Relaxed point defects in ZnIn2SeS3 (P1)

Each is one defect in a periodic cell, named by the atoms that it adds and removes. Nearby atoms may have rearranged, and its site needn't be the most stable one. Unless it was free, the lattice is the bulk crystal's, which may come from another functional.

Zn in place of one S atom (In14S20Se7Zn8, charge +3, atomic moments summing to 0.5 μB), relaxed in r2SCAN+rVV10:
49
Lattice="2.7448 -8.2963 -5.6538 8.3105 2.7779 -5.6344 5.4736 0.0653 11.2007" pbc="T T T"
S 9.496 -4.202 -7.107
S 7.015 -6.848 -7.035
Zn 8.097 -2.935 -5.805
In 5.446 -5.533 -5.633
In 10.908 -5.549 -5.639
Zn 8.324 2.733 -5.611
S 6.83 1.53 -4.273
S 12.443 -4.098 -4.205
S 6.739 -3.91 -4.215
Se 9.553 -1.484 -4.228
Se 4.229 -7.17 -4.066
Se 4.212 -1.662 -4.047
Zn 11.374 -2.451 -3.071
In 2.719 -5.515 -2.791
In 8.063 -5.385 -2.766
In 13.882 -5.603 -2.709
In 8.123 0.175 -2.702
S 6.695 -6.935 -1.42
S 4.248 -4.133 -1.399
S 1.193 -1.442 -1.435
S 6.611 -1.296 -1.435
S 12.383 -1.286 -1.423
S 9.761 1.501 -1.424
In 8.122 -2.886 -0.287
In 2.81 -2.657 -0.054
Zn 5.472 -5.532 -0.037
In 13.907 -2.786 -0.006
Zn 10.875 0.053 -0.014
Zn 5.435 0.073 0.094
Zn 11.362 -5.939 0.242
S 9.517 -1.399 1.154
S 9.581 -6.719 1.399
Se 7.016 -4.425 1.485
Se 12.535 -4.327 1.521
S 4.055 -1.204 1.499
Se 12.508 1.117 1.463
Se 6.941 1.259 1.694
In 10.864 -2.75 2.741
In 5.642 -2.625 2.721
S 12.478 -1.347 4.033
S 7.055 -6.838 4.111
S 9.392 -4.159 4.134
S 9.5 1.275 4.13
S 7.072 -1.289 4.188
Zn 8.206 -2.772 5.594
In 11.051 -0.085 5.594
In 5.523 0.011 5.618
S 6.788 -3.949 7.035
In 8.227 0.062 8.486

Zn in place of one S atom (In14S20Se7Zn8, charge +1, atomic moments summing to 0.6 μB), relaxed in r2SCAN+rVV10:
49
Lattice="2.7448 -8.2963 -5.6538 8.3105 2.7779 -5.6344 5.4736 0.0653 11.2007" pbc="T T T"
S 9.51 -4.205 -7.085
S 6.997 -6.842 -7.006
Zn 8.14 -2.88 -5.761
In 10.978 -5.596 -5.661
Zn 8.309 2.728 -5.612
In 5.566 -5.487 -5.497
S 12.469 -4.049 -4.318
S 6.835 1.512 -4.256
Se 9.602 -1.467 -4.241
Se 4.211 -7.162 -4.065
S 6.898 -3.912 -4.145
Se 4.193 -1.634 -4.071
In 13.824 -5.577 -2.836
In 2.688 -5.524 -2.791
Zn 10.834 -3.095 -2.813
In 8.111 0.086 -2.705
In 8.692 -4.902 -2.589
S 6.977 -6.619 -1.569
S 12.154 -1.508 -1.497
S 9.786 1.426 -1.47
S 4.233 -4.117 -1.445
S 1.203 -1.428 -1.438
S 6.622 -1.296 -1.35
In 8.237 -2.931 -0.252
Zn 5.578 -5.479 -0.118
In 13.819 -2.781 -0.066
In 2.82 -2.669 -0.045
Zn 10.862 -0.049 -0.029
Zn 5.454 0.09 0.122
Zn 11.319 -5.891 0.182
S 9.481 -1.324 1.295
S 9.577 -6.721 1.367
Se 12.507 1.17 1.356
Se 12.504 -4.328 1.517
S 4.02 -1.189 1.505
Se 6.955 -4.398 1.556
Se 6.941 1.292 1.654
In 5.444 -2.75 2.756
In 10.849 -2.74 2.767
S 12.493 -1.339 4.025
S 6.996 -6.89 4.117
S 9.503 1.289 4.107
S 9.459 -4.168 4.226
S 6.949 -1.378 4.157
In 5.476 0.104 5.493
Zn 8.17 -2.759 5.582
In 11.058 -0.066 5.571
S 6.753 -3.983 6.994
In 8.221 0.097 8.485

Zn in place of one S atom (In14S20Se7Zn8, charge -1, atomic moments summing to 0.6 μB), loosely relaxed in r2SCAN+rVV10:
49
Lattice="2.7448 -8.2963 -5.6538 8.3105 2.7779 -5.6344 5.4736 0.0653 11.2007" pbc="T T T"
S 9.582 -4.162 -7.116
S 7.003 -6.685 -7.031
In 11.099 -5.586 -5.74
Zn 8.356 -2.78 -5.68
In 5.511 -5.365 -5.587
Zn 8.322 2.762 -5.627
S 12.421 -4.005 -4.328
S 6.952 -3.925 -4.155
Se 9.871 -1.624 -4.188
S 7.022 1.5 -4.199
Se 4.26 -7.067 -4.111
Se 4.286 -1.505 -4.096
In 8.36 -5.543 -2.857
In 13.787 -5.448 -2.864
In 2.78 -5.451 -2.76
In 8.106 -0.331 -2.641
Zn 5.756 -1.721 -1.742
S 9.922 -4.179 -1.556
S 6.762 -6.879 -1.48
S 12.354 -1.348 -1.481
S 9.764 1.321 -1.534
S 4.349 -3.999 -1.417
S 1.315 -1.351 -1.426
In 8.213 -2.556 -0.44
Zn 11.063 -5.532 -0.102
In 13.84 -2.699 -0.054
Zn 5.219 -0.091 -0.063
Zn 11.021 0.01 -0.085
Zn 5.562 -5.492 -0.014
In 2.795 -2.654 0.08
S 9.62 -6.677 1.348
S 9.619 -1.228 1.286
Se 6.937 1.071 1.344
Se 7.071 -4.237 1.415
Se 12.54 -4.328 1.469
Se 12.54 1.203 1.469
S 3.97 -1.144 1.648
In 10.981 -2.664 2.708
In 5.542 -2.691 2.775
S 7.028 -6.822 4.123
S 9.468 -4.036 4.144
S 12.566 -1.334 4.116
S 9.566 1.367 4.126
S 7.049 -1.262 4.174
In 11.17 0.13 5.544
Zn 8.215 -2.705 5.57
In 5.525 0.073 5.604
S 6.856 -3.92 7.016
In 8.27 0.218 8.475

Zn in place of one S atom (In14S20Se7Zn8, charge -3, atomic moments summing to 0.6 μB), loosely relaxed in r2SCAN+rVV10:
49
Lattice="2.7448 -8.2963 -5.6538 8.3105 2.7779 -5.6344 5.4736 0.0653 11.2007" pbc="T T T"
S 9.37 -4.354 -7.109
S 6.908 -6.723 -6.985
In 11.034 -5.542 -5.784
Zn 2.788 -8.246 -5.591
Zn 8.376 -2.904 -5.611
In 5.42 -5.459 -5.435
S 12.442 -3.939 -4.453
S 6.915 1.568 -4.288
S 6.924 -3.971 -4.129
Se 9.764 -1.588 -4.119
Se 3.966 -6.882 -3.925
In 13.75 -5.417 -2.964
In 8.379 -5.485 -2.805
In 7.912 -0.223 -2.737
In 2.445 -5.062 -2.404
S 12.242 -1.35 -1.586
S 6.793 -6.87 -1.474
S 9.96 -4.172 -1.468
S 9.655 1.262 -1.531
S 4.973 -3.653 -1.404
Zn 6.33 -1.774 -1.445
S 1.283 -1.307 -1.397
In 2.779 -3.02 -0.272
In 13.806 -2.673 -0.203
Zn 11.114 -5.582 -0.108
In 8.297 -2.691 -0.089
Zn 10.978 -0.026 -0.123
Zn 5.729 -5.354 -0.014
Zn 5.3 -0.011 -0.041
S 9.653 -6.726 1.309
Se 12.606 -4.332 1.403
S 3.903 -1.28 1.371
S 9.76 -1.235 1.437
Se 6.97 1.126 1.425
Se 12.499 1.211 1.41
Se 7.131 -4.406 1.723
In 5.443 -2.699 2.655
In 11.141 -2.715 2.778
S 6.983 -1.249 4.025
S 6.996 -6.887 4.087
S 9.576 1.365 4.057
S 9.568 -4.046 4.164
S 12.67 -1.345 4.169
Zn 8.176 -2.67 5.431
In 11.148 0.092 5.493
In 5.546 0.039 5.559
S 6.74 -3.858 6.771
Se 9.688 -1.464 7.003
In 8.266 0.148 8.47

Zn in place of one Se atom (In14S21Se6Zn8, charge +2), loosely relaxed in r2SCAN+rVV10:
49
Lattice="2.7448 -8.2963 -5.6538 8.3105 2.7779 -5.6344 5.4736 0.0653 11.2007" pbc="T T T"
S 9.725 -4.025 -7.355
S 6.749 -6.729 -6.84
Zn 8.293 -2.794 -5.901
In 10.989 -5.356 -5.757
In 5.158 -5.503 -5.275
S 6.898 -3.894 -4.349
S 12.354 -3.903 -4.307
Se 9.766 -1.639 -4.207
S 6.817 1.569 -4.238
In 3.11 -5.503 -3.156
In 8.318 -5.313 -2.974
In 8.184 -0.046 -2.979
In 13.695 -5.42 -2.903
S 6.782 -6.793 -1.499
S 4.356 -3.993 -1.521
S 9.767 -4.003 -1.486
S 1.245 -1.403 -1.514
S 12.284 -1.403 -1.499
S 6.693 -1.286 -1.461
S 9.741 1.394 -1.499
Zn 10.976 -5.46 -0.106
In 2.7 -2.822 -0.138
In 8.252 -2.64 -0.066
Zn 5.509 0.208 -0.111
Zn 5.392 -5.394 -0.038
In 13.808 -2.71 0.004
Zn 11.081 -0.069 -0.04
S 9.535 -6.621 1.345
S 4.123 -1.244 1.336
S 9.609 -1.159 1.374
Se 12.494 1.247 1.449
Se 7.001 -4.326 1.453
Se 12.468 -4.343 1.479
Se 7.048 1.257 1.452
In 10.943 -2.733 2.802
In 5.536 -2.771 2.86
Zn 2.999 -0.157 3.004
S 6.972 -6.808 4.085
S 7.013 -1.22 4.081
S 12.483 -1.232 4.055
S 9.449 1.451 4.105
S 9.406 -4.094 4.179
Zn 13.415 2.493 5.211
Zn 8.158 -2.675 5.531
In 10.932 0.049 5.509
In 5.583 0.047 5.63
S 6.849 -3.934 6.996
Se 9.649 -1.469 7.119
In 8.21 0.237 8.427

Zn in place of one Se atom (In14S21Se6Zn8, charge +4), relaxed in r2SCAN+rVV10:
49
Lattice="2.7448 -8.2963 -5.6538 8.3105 2.7779 -5.6344 5.4736 0.0653 11.2007" pbc="T T T"
S 7.057 -6.94 -7.131
S 9.382 -4.127 -7.116
In 5.907 -5.122 -6.09
In 10.981 -5.349 -5.665
Zn 8.181 -2.688 -5.605
S 12.317 -3.873 -4.257
S 6.775 -3.946 -4.169
S 6.82 1.62 -4.246
Se 4.281 -1.62 -4.11
Se 9.763 -1.599 -4.077
In 13.69 -5.458 -2.941
In 8.335 -5.411 -2.911
In 8.117 0 -2.93
In 2.222 -5.03 -2.501
S 12.249 -1.385 -1.563
S 4.194 -4.028 -1.482
S 9.803 -4.038 -1.513
S 1.29 -1.462 -1.484
S 6.688 -1.39 -1.481
S 9.685 1.446 -1.486
S 6.773 -6.809 -1.433
In 13.751 -2.803 -0.156
Zn 10.975 -5.49 -0.104
In 8.293 -2.686 -0.098
Zn 11.058 -0.046 -0.098
Zn 5.619 0.09 -0.065
Zn 5.357 -5.428 -0.022
In 2.722 -2.715 0.071
S 9.546 -1.08 1.311
S 9.559 -6.664 1.361
Se 7.011 -4.353 1.407
S 4.197 -1.21 1.42
Se 12.485 1.196 1.437
Se 12.463 -4.307 1.459
Se 7.069 1.208 1.494
In 10.978 -2.554 2.638
In 5.62 -2.81 2.89
Zn 3.057 -0.219 3.118
S 6.999 -6.842 4.007
S 9.484 -4.081 3.996
S 7.079 -1.241 4.094
S 12.506 -1.24 4.12
S 9.436 1.436 4.092
Zn 13.408 2.46 5.159
Zn 8.327 -2.677 5.476
In 10.928 0.103 5.515
In 5.609 -0.007 5.652
S 6.794 -3.922 6.762
In 8.207 0.091 8.321

Zn in place of one Se atom (In14S21Se6Zn8, charge -2), relaxed in r2SCAN+rVV10:
49
Lattice="2.7448 -8.2963 -5.6538 8.3105 2.7779 -5.6344 5.4736 0.0653 11.2007" pbc="T T T"
S 7.124 -6.812 -7.27
S 9.481 -4.074 -7.035
In 10.981 -5.415 -5.675
Zn 8.283 -2.706 -5.649
Zn 8.446 2.523 -5.62
In 5.574 -5.684 -5.415
S 12.402 -3.944 -4.25
S 6.778 1.486 -4.306
S 6.893 -3.783 -4.177
Zn 4.463 -7.664 -4.14
Se 9.802 -1.471 -4.12
In 3.125 -5.822 -2.855
In 8.208 -5.346 -2.865
In 8.195 0.105 -2.857
In 13.787 -5.445 -2.848
S 6.729 -6.808 -1.469
S 9.777 -4.022 -1.457
S 12.328 -1.346 -1.483
S 9.744 1.481 -1.456
S 4.303 -3.977 -1.391
S 6.749 -1.324 -1.411
Zn 10.988 -5.486 -0.1
In 2.726 -2.653 -0.092
In 13.913 -2.701 -0.069
Zn 11.006 0.012 -0.107
Zn 5.424 0.116 -0.1
Zn 5.448 -5.424 -0.038
In 8.276 -2.67 -0.018
S 9.592 -6.69 1.334
Se 12.506 -4.299 1.406
S 9.654 -1.176 1.387
S 3.957 -1.026 1.403
Se 12.509 1.225 1.415
Se 6.96 -4.269 1.533
Se 6.937 1.235 1.51
In 11.012 -2.734 2.811
In 5.398 -2.594 2.757
S 12.524 -1.243 4.097
S 9.46 1.432 4.098
S 7.054 -6.944 4.172
S 9.572 -4.16 4.171
S 7 -1.322 4.163
Zn 8.195 -2.86 5.519
In 10.933 0.01 5.523
In 5.518 0.096 5.561
S 6.974 -4.108 7.028
Se 9.639 -1.578 7.049
In 8.241 0.11 8.432
S 6.674 -1.482 9.517

Zn in place of one Se atom (In14S21Se6Zn8, charge +3, atomic moments summing to 0.5 μB), relaxed in r2SCAN+rVV10:
49
Lattice="2.7448 -8.2963 -5.6538 8.3105 2.7779 -5.6344 5.4736 0.0653 11.2007" pbc="T T T"
S 9.628 -4.077 -7.298
S 6.795 -6.771 -6.88
Zn 8.282 -2.749 -5.843
In 11.005 -5.362 -5.729
In 5.33 -5.321 -5.478
S 12.359 -3.909 -4.29
S 6.899 -3.849 -4.256
Se 9.779 -1.641 -4.178
S 6.819 1.57 -4.234
In 8.176 -0.046 -2.969
In 13.708 -5.457 -2.918
In 2.847 -5.334 -2.94
In 8.342 -5.346 -2.949
S 6.769 -6.797 -1.501
S 4.353 -3.989 -1.504
S 9.787 -4.012 -1.488
S 1.253 -1.434 -1.518
S 12.271 -1.412 -1.531
S 6.685 -1.305 -1.466
S 9.736 1.391 -1.493
Zn 10.98 -5.477 -0.104
In 2.706 -2.788 -0.078
In 13.773 -2.768 -0.062
In 8.26 -2.651 -0.08
Zn 11.079 -0.086 -0.055
Zn 5.539 0.182 -0.094
Zn 5.392 -5.426 -0.03
S 9.532 -6.628 1.346
Se 7.012 -4.344 1.432
S 4.154 -1.249 1.354
S 9.59 -1.142 1.359
Se 12.51 1.213 1.434
Se 12.471 -4.353 1.484
Se 7.058 1.245 1.459
In 10.952 -2.692 2.748
In 5.569 -2.797 2.866
Zn 3.041 -0.216 3.047
S 6.987 -6.834 4.063
S 9.372 -4.057 4.125
S 7.018 -1.198 4.059
S 12.478 -1.239 4.072
S 9.445 1.439 4.098
Zn 13.412 2.462 5.2
Zn 8.189 -2.599 5.513
In 10.926 0.062 5.513
In 5.58 0.042 5.63
S 6.808 -3.913 6.894
Se 9.67 -1.482 7.128
In 8.192 0.21 8.406

Zn in place of one Se atom (In14S21Se6Zn8, charge +1, atomic moments summing to 0.6 μB), relaxed in r2SCAN+rVV10:
49
Lattice="2.7448 -8.2963 -5.6538 8.3105 2.7779 -5.6344 5.4736 0.0653 11.2007" pbc="T T T"
S 7.023 -6.764 -7.125
S 9.513 -4.15 -7.144
Zn 8.242 -2.767 -5.765
In 10.973 -5.453 -5.692
In 5.434 -5.678 -5.453
S 6.851 -3.906 -4.273
S 12.359 -3.929 -4.309
Se 9.764 -1.579 -4.173
S 6.844 1.583 -4.245
Zn 5.145 -7.726 -3.089
In 3.082 -5.869 -2.884
In 13.719 -5.429 -2.915
In 8.294 -5.329 -2.92
In 8.224 0.03 -2.892
S 6.754 -6.8 -1.512
S 4.294 -4.051 -1.513
S 9.787 -3.995 -1.487
S 1.275 -1.37 -1.524
S 12.302 -1.353 -1.486
S 6.723 -1.313 -1.457
S 9.784 1.497 -1.534
Zn 10.981 -5.46 -0.116
Zn 5.421 -5.416 -0.054
In 2.728 -2.778 -0.111
In 8.269 -2.652 -0.051
Zn 11.051 0 -0.075
Zn 5.474 0.13 -0.097
In 13.842 -2.683 -0.021
S 9.534 -6.636 1.309
Se 12.477 -4.307 1.437
S 3.953 -1.075 1.379
S 9.623 -1.149 1.369
Se 12.517 1.229 1.446
Se 6.928 -4.251 1.479
Se 6.989 1.194 1.516
In 10.97 -2.71 2.801
In 5.425 -2.624 2.81
S 6.987 -6.812 4.065
S 12.513 -1.226 4.08
S 9.47 1.451 4.104
S 9.51 -4.155 4.173
S 7.031 -1.321 4.162
Zn 13.46 2.522 5.224
In 10.957 0.061 5.514
Zn 8.236 -2.807 5.572
In 5.547 0.047 5.576
S 7.051 -4.165 7.051
Se 9.692 -1.502 7.097
In 8.244 0.217 8.361

Zn in place of one In atom (In13S21Se7Zn8, charge -1), relaxed in r2SCAN+rVV10:
49
Lattice="2.7448 -8.2963 -5.6538 8.3105 2.7779 -5.6344 5.4736 0.0653 11.2007" pbc="T T T"
S 9.552 -4.13 -7.117
S 6.971 -6.786 -7.018
Zn 5.55 -5.493 -5.676
In 11.042 -5.492 -5.695
Zn 8.216 -2.816 -5.69
S 6.803 -4.044 -4.334
S 12.39 -3.964 -4.27
Se 4.305 -7.056 -4.229
Se 9.748 -1.595 -4.157
S 6.91 1.558 -4.225
Se 4.237 -1.575 -4.096
In 2.796 -5.53 -2.869
In 8.183 -5.452 -2.904
In 13.768 -5.452 -2.853
In 8.268 0.049 -2.822
S 6.737 -6.913 -1.489
S 4.274 -4.096 -1.459
S 9.749 -4.087 -1.506
S 1.241 -1.393 -1.455
S 6.746 -1.356 -1.457
S 12.282 -1.358 -1.49
S 9.814 1.44 -1.464
Zn 5.484 -5.53 -0.073
Zn 10.982 -5.494 -0.1
In 8.277 -2.711 -0.057
In 13.811 -2.689 -0.056
Zn 11.021 0.01 -0.062
Zn 5.459 0.061 -0.065
In 2.755 -2.743 -0.037
Zn 0.034 0.006 -0.001
S 9.595 -6.702 1.344
Se 12.488 -4.314 1.448
S 4.104 -1.215 1.384
S 9.639 -1.213 1.375
Se 6.989 -4.347 1.48
Se 7.002 1.188 1.503
Se 12.525 1.214 1.472
In 5.484 -2.704 2.787
In 10.962 -2.74 2.837
S 6.988 -6.829 4.13
S 12.528 -1.273 4.106
S 9.51 1.414 4.148
S 9.547 -4.178 4.214
S 7.031 -1.336 4.162
Zn 8.265 -2.789 5.55
In 5.536 0.055 5.577
In 11.046 0.075 5.573
S 6.825 -3.938 7.003
In 8.259 0.159 8.464

In in place of one S atom (In15S20Se7Zn7, charge +1), relaxed in r2SCAN+rVV10:
49
Lattice="2.7448 -8.2963 -5.6538 8.3105 2.7779 -5.6344 5.4736 0.0653 11.2007" pbc="T T T"
S 6.923 -6.723 -7.057
S 9.5 -4.228 -7.06
In 11.144 -5.517 -5.706
Zn 8.278 -2.807 -5.653
In 5.412 -5.39 -5.552
Zn 8.262 2.66 -5.496
S 12.504 -3.983 -4.281
Se 9.889 -1.738 -4.174
Se 4.223 -7.124 -4.061
S 6.863 -3.923 -4.102
S 7.044 1.294 -3.984
In 13.845 -5.493 -2.853
In 2.599 -5.556 -2.845
In 8.34 -5.521 -2.833
In 8.461 -0.294 -2.541
In 5.576 -1.916 -1.875
S 9.959 -4.16 -1.594
S 12.368 -1.327 -1.561
S 6.765 -6.932 -1.547
S 9.921 1.451 -1.478
S 4.164 -4.175 -1.427
S 1.2 -1.388 -1.408
In 8.544 -2.375 -0.48
Zn 5.58 -5.562 -0.09
Zn 11.048 -5.536 -0.084
In 13.782 -2.724 -0.103
Zn 11.181 0.073 -0.069
In 2.664 -2.74 0.029
Zn 5.136 0.151 0.094
Se 7.064 -3.998 1.078
S 9.519 -6.609 1.324
S 9.741 -1.123 1.33
Se 6.977 1.097 1.368
Se 12.535 -4.343 1.468
S 3.95 -1.208 1.501
Se 12.657 1.204 1.508
In 5.567 -2.669 2.711
In 11.006 -2.682 2.737
S 9.447 -4.079 4.101
S 7.058 -1.256 4.103
S 7.033 -6.904 4.218
S 12.551 -1.329 4.153
S 9.595 1.375 4.172
Zn 8.107 -2.79 5.475
In 5.54 0.063 5.565
In 11.147 0.096 5.6
S 6.769 -3.938 6.977
Se 9.539 -1.413 7.019
In 8.069 0.241 8.467

In in place of one S atom (In15S20Se7Zn7, charge +3), loosely relaxed in r2SCAN+rVV10:
49
Lattice="2.7448 -8.2963 -5.6538 8.3105 2.7779 -5.6344 5.4736 0.0653 11.2007" pbc="T T T"
S 7.059 -6.77 -7.072
S 9.551 -4.122 -7.122
In 11.049 -5.462 -5.685
In 5.45 -5.442 -5.663
Zn 8.324 -2.722 -5.741
S 12.371 -3.937 -4.257
S 7.001 -4.032 -4.218
S 6.884 1.599 -4.18
Se 4.289 -7.115 -4.102
Se 9.843 -1.643 -4.14
In 8.436 0.152 -2.991
In 2.727 -5.488 -2.878
In 13.781 -5.424 -2.858
In 8.374 -5.596 -2.739
In 6.17 -2.35 -2.348
S 6.755 -6.94 -1.469
S 9.894 -4.078 -1.54
S 12.299 -1.352 -1.497
S 4.326 -4.08 -1.433
S 1.235 -1.378 -1.427
S 9.79 1.422 -1.437
Zn 11.069 -5.514 -0.068
In 13.806 -2.682 -0.056
Zn 11.061 0.004 -0.065
Zn 5.524 -5.597 -0.026
In 8.398 -2.839 -0.036
In 2.757 -2.699 -0.021
Zn 5.123 0.351 0.315
S 9.578 -1.173 1.316
S 9.602 -6.659 1.355
Se 6.982 -4.33 1.474
Se 12.522 -4.302 1.485
S 4.054 -1.244 1.486
Se 7.061 1.105 1.475
Se 12.517 1.192 1.51
In 11.004 -2.641 2.742
In 5.546 -2.681 2.876
S 7.014 -6.788 4.125
S 9.47 -4.054 4.109
S 12.548 -1.256 4.116
S 9.509 1.412 4.11
S 7.086 -1.249 4.182
Zn 8.215 -8.192 5.537
Zn 8.168 -2.788 5.538
In 11.094 0.167 5.499
In 5.535 0.027 5.653
S 6.804 -3.887 7.027
Se 9.732 -1.436 7.099
In 8.181 0.196 8.481

In in place of one S atom (In15S20Se7Zn7, charge +5), relaxed in r2SCAN+rVV10:
49
Lattice="2.7448 -8.2963 -5.6538 8.3105 2.7779 -5.6344 5.4736 0.0653 11.2007" pbc="T T T"
S 7.098 -6.818 -7.123
S 9.47 -4.18 -7.017
In 5.472 -5.547 -5.756
Zn 8.436 -2.6 -5.678
In 11.059 -5.427 -5.583
S 7.106 -4.128 -4.273
S 12.36 -3.868 -4.186
Se 4.291 -7.131 -4.109
S 6.893 1.716 -4.114
Se 9.872 -1.534 -4.037
In 5.269 -3.065 -3.131
In 8.736 0.539 -3.087
In 2.53 -5.669 -2.948
In 13.824 -5.37 -2.866
In 8.452 -5.64 -2.582
S 6.746 -6.996 -1.496
S 9.94 -4.013 -1.512
S 1.171 -1.381 -1.463
S 12.233 -1.349 -1.487
S 4.153 -4.275 -1.368
S 9.924 1.564 -1.287
Zn 11.156 -5.508 -0.079
In 13.778 -2.669 -0.102
Zn 5.596 -5.721 0.016
In 2.715 -2.646 -0.046
Zn 11.094 -0.01 0.015
Zn 5.139 0.381 0.343
In 8.745 -3.115 0.396
S 9.595 -6.627 1.283
Se 6.902 -4.362 1.532
Se 12.563 -4.281 1.502
S 4.02 -1.22 1.455
S 9.652 -1.158 1.477
Se 7.069 1.108 1.522
Se 12.554 1.208 1.557
In 5.453 -2.672 2.875
In 11.165 -2.584 2.853
S 7.046 -6.721 4.106
S 9.551 -4.039 4.094
S 7.056 -1.264 4.111
S 9.565 1.437 4.101
S 12.702 -1.17 4.156
Zn 8.068 -2.864 5.409
In 11.261 0.317 5.444
Zn 8.183 -8.14 5.504
In 5.543 -0.016 5.637
Se 9.519 -1.199 6.84
S 6.79 -3.894 7.01
In 8.053 0.285 8.534

In in place of one S atom (In15S20Se7Zn7, charge -1), loosely relaxed in r2SCAN+rVV10:
49
Lattice="2.7448 -8.2963 -5.6538 8.3105 2.7779 -5.6344 5.4736 0.0653 11.2007" pbc="T T T"
S 9.544 -4.186 -7.121
S 6.97 -6.659 -7.014
In 11.05 -5.619 -5.747
Zn 8.375 -2.769 -5.673
In 5.499 -5.32 -5.558
S 6.986 1.645 -4.353
S 12.351 -4.04 -4.331
Se 9.893 -1.591 -4.21
Se 4.256 -7.068 -4.137
S 6.968 -3.9 -4.134
In 13.754 -5.456 -2.884
In 8.119 -0.127 -2.881
In 2.751 -5.491 -2.767
In 8.363 -5.529 -2.829
In 6.118 -1.62 -1.647
S 6.755 -6.869 -1.471
S 9.957 -4.195 -1.531
S 1.334 -1.355 -1.475
S 12.304 -1.382 -1.459
S 9.756 1.345 -1.543
S 4.334 -4.06 -1.442
In 8.194 -2.861 -0.239
Zn 11.075 -5.585 -0.103
In 13.825 -2.72 -0.058
Zn 10.95 -0.025 -0.098
Zn 5.515 -5.526 0.007
In 2.823 -2.663 0.017
Zn 5.07 -0.006 0.06
S 9.606 -6.704 1.332
S 9.572 -1.294 1.278
Se 6.899 1.057 1.373
Se 12.529 -4.35 1.471
Se 12.489 1.176 1.453
Se 7.001 -4.443 1.598
S 3.899 -1.19 1.694
In 10.986 -2.67 2.71
In 5.498 -2.745 2.785
S 6.996 -6.804 4.07
S 9.465 -4.033 4.146
S 12.575 -1.34 4.109
S 9.542 1.337 4.087
S 7.004 -1.287 4.158
Zn 8.266 -8.184 5.441
In 11.163 0.135 5.507
Zn 8.193 -2.701 5.556
In 5.493 0.04 5.601
S 6.85 -3.94 7.002
Se 9.751 -1.431 7.065
In 8.29 0.223 8.452

In in place of one S atom (In15S20Se7Zn7, charge -3), loosely relaxed in r2SCAN+rVV10:
49
Lattice="2.7448 -8.2963 -5.6538 8.3105 2.7779 -5.6344 5.4736 0.0653 11.2007" pbc="T T T"
S 9.392 -4.378 -7.159
S 6.851 -6.64 -6.928
In 11.003 -5.603 -5.806
Zn 8.412 -2.94 -5.651
Zn 2.82 -8.232 -5.618
In 5.367 -5.382 -5.406
S 12.44 -4.027 -4.453
S 7.005 1.536 -4.304
Se 9.967 -1.735 -4.222
S 6.941 -3.929 -4.144
Se 3.949 -6.861 -3.93
In 13.766 -5.475 -2.969
In 8.202 -0.298 -2.967
In 8.356 -5.434 -2.759
In 2.41 -5.037 -2.445
S 12.216 -1.397 -1.578
S 6.793 -6.884 -1.464
In 6.276 -1.523 -1.456
S 9.702 1.247 -1.517
S 9.91 -4.112 -1.397
S 5.011 -3.774 -1.43
S 1.311 -1.297 -1.418
In 2.838 -3.022 -0.347
In 13.815 -2.708 -0.234
Zn 11.101 -5.565 -0.105
Zn 11.001 -0.05 -0.109
Zn 5.718 -5.416 0.026
In 8.276 -2.678 0.042
Zn 5.088 0.037 0.12
S 9.64 -6.709 1.312
Se 12.629 -4.353 1.401
Se 12.54 1.178 1.415
S 3.737 -1.33 1.462
S 9.782 -1.213 1.485
Se 6.897 1.156 1.461
Se 7.082 -4.405 1.762
In 5.374 -2.698 2.671
In 11.18 -2.72 2.78
S 6.952 -1.239 3.991
S 7.008 -6.912 4.056
S 9.555 -3.999 4.146
S 9.57 1.363 4.083
S 12.692 -1.342 4.177
Zn 8.152 -2.636 5.399
In 11.161 0.095 5.506
In 5.552 0.038 5.564
S 6.724 -3.858 6.708
Se 9.656 -1.432 6.998
In 8.277 0.21 8.493

In in place of one S atom (In15S20Se7Zn7, charge +2, atomic moments summing to 0.6 μB), relaxed in r2SCAN+rVV10:
49
Lattice="2.7448 -8.2963 -5.6538 8.3105 2.7779 -5.6344 5.4736 0.0653 11.2007" pbc="T T T"
S 7.071 -6.759 -7.056
S 9.577 -4.113 -7.134
In 11.087 -5.489 -5.734
Zn 8.379 -2.694 -5.741
In 5.481 -5.415 -5.631
S 12.362 -3.956 -4.278
S 6.875 1.66 -4.259
S 7.046 -3.998 -4.202
Se 4.303 -7.106 -4.109
Se 9.836 -1.586 -4.142
Se 4.29 -1.5 -4.094
In 2.772 -5.464 -2.851
In 13.769 -5.421 -2.86
In 8.149 0.014 -2.92
In 8.418 -5.575 -2.727
In 6.306 -2.29 -2.32
S 6.77 -6.906 -1.461
S 9.908 -4.079 -1.496
S 12.296 -1.356 -1.482
S 9.713 1.356 -1.533
S 4.353 -4.04 -1.418
S 1.257 -1.362 -1.444
Zn 11.078 -5.509 -0.064
In 8.235 -2.866 -0.081
Zn 10.976 0 -0.108
Zn 5.54 -5.564 0.01
In 2.747 -2.682 0.001
In 13.808 -2.685 -0.047
Zn 5.155 0.345 0.315
S 9.535 -1.224 1.275
S 9.617 -6.679 1.354
Se 12.524 -4.299 1.502
S 4.095 -1.247 1.488
Se 7.078 1.118 1.47
Se 12.465 1.185 1.471
Se 7.014 -4.418 1.584
In 10.973 -2.633 2.715
In 5.559 -2.721 2.874
S 7.008 -6.786 4.12
S 9.483 -4.054 4.133
S 12.534 -1.275 4.112
S 9.497 1.409 4.099
S 7.077 -1.261 4.194
Zn 8.228 -8.189 5.52
In 11.101 0.184 5.488
Zn 8.188 -2.771 5.558
In 5.521 0.024 5.65
S 6.823 -3.895 7.03
In 8.218 0.192 8.472
